Relaxed surfaces of GeMg2O4 (Fd-3m)

Miller indices refer to the conventional cell with roughly a = 8.2 Å. A slab's termination, or an adsorbate's site, needn't be the most stable one. Unless it was free, the lattice is the bulk crystal's, which may come from another functional.

A (310) slab (16 Ge, 32 Mg and 64 O atoms), relaxed in r2SCAN:
112
Lattice="8.2477 0 0 0 13.0407 0 0 0 24.7526" pbc="T T F"
O 6.061 1.158 6.839
O 6.073 8.025 6.897
Mg 4.234 8.121 7.417
Mg 6.422 2.967 7.639
Mg 6.133 10.006 7.572
O 0.021 3.426 7.746
O 4.079 9.956 7.7
O 7.969 9.993 7.919
O 4.61 3.454 7.959
Ge 5.381 0.307 8.089
Ge 6.824 7.227 8.269
O 6.129 11.825 8.426
Mg 4.08 5.14 8.508
O 2.108 5.244 8.466
O 6.125 5.67 8.471
Mg 0.089 11.77 8.483
O 2.076 11.829 8.463
Ge 1.026 3.956 9.004
Mg 1.961 0.668 9.137
O 4.041 0.695 9.107
O 3.98 7.147 9.059
O 0.117 7.306 9.07
Ge 3.081 10.54 9.053
O 8.234 0.591 9.162
Mg 2.027 7.006 9.242
O 6.122 8.673 9.499
Mg 0.13 9.263 9.645
O 2.061 2.622 9.704
Mg 4.135 2.687 9.664
O 2.141 9.126 9.659
O 6.259 2.493 9.755
Mg 6.226 4.511 10.271
O 0.019 4.606 10.411
O 4.178 11.065 10.376
Mg 6.233 11.147 10.389
Ge 7.299 1.275 10.469
O 4.117 4.619 10.509
Ge 5.014 7.663 10.475
O 0.024 11.104 10.482
O 2.077 0.011 11.103
Mg 4.128 0.014 11.078
O 6.129 6.455 11.106
Mg 8.209 6.532 11.069
O 6.196 13.035 11.077
O 2.048 6.535 11.164
O 8.212 8.49 11.628
Mg 2.09 2 11.698
O 4.131 1.971 11.679
O 4.075 8.448 11.715
Mg 2.012 8.55 11.711
O 0.052 1.958 11.764
Ge 3.08 5.215 11.8
Ge 1.051 11.761 11.776
O 6.167 10.401 12.283
Mg 0.001 3.91 12.364
O 6.209 3.89 12.355
Mg 4.125 10.435 12.389
O 2.085 10.454 12.397
O 2.043 3.944 12.469
Ge 5.175 2.584 12.976
Mg 6.135 5.795 13.042
O 8.199 5.897 13.038
Ge 7.204 9.13 12.953
O 4.176 12.387 12.988
O 4.089 5.855 13.125
Mg 6.214 12.345 13.055
O 0.008 12.373 13.074
O 6.201 1.293 13.649
O 6.172 7.81 13.589
O 2.005 7.89 13.646
Mg 0.004 1.29 13.675
O 2.072 1.31 13.676
Mg 4.085 7.813 13.683
O 8.24 9.726 14.243
Ge 3.176 0.029 14.284
O 4.148 3.241 14.27
Ge 0.89 6.682 14.278
O 4.143 9.739 14.342
Mg 2.109 3.198 14.364
O 0.055 3.28 14.377
Mg 2.102 9.834 14.481
O 6.185 11.722 15.049
O 2.136 11.852 14.998
Mg 4.254 5.081 15.108
O 6.265 5.219 15.093
Mg 0.011 11.658 15.089
O 1.998 5.672 15.253
Mg 6.151 7.339 15.511
Mg 6.085 0.636 15.615
O 8.165 0.609 15.646
O 4.11 0.713 15.591
Ge 7.205 3.805 15.699
O 4.241 7.038 15.683
O 8.104 7.198 15.693
Ge 5.149 10.389 15.749
Mg 8.204 9.205 16.244
O 2.005 2.52 16.327
O 6.2 2.515 16.29
Mg 4.212 2.575 16.27
O 2.001 8.675 16.281
O 6.231 9.1 16.287
Ge 2.7 7.118 16.483
Ge 1.257 0.997 16.664
O 3.845 4.352 16.833
O 0.486 10.891 16.793
O 4.145 10.918 17.007
O 8.203 4.388 17.053
Mg 2.298 11.377 17.113
Mg 2.009 4.339 17.181
Mg 0.11 6.224 17.336
O 1.937 0.147 17.914
O 1.949 6.32 17.855
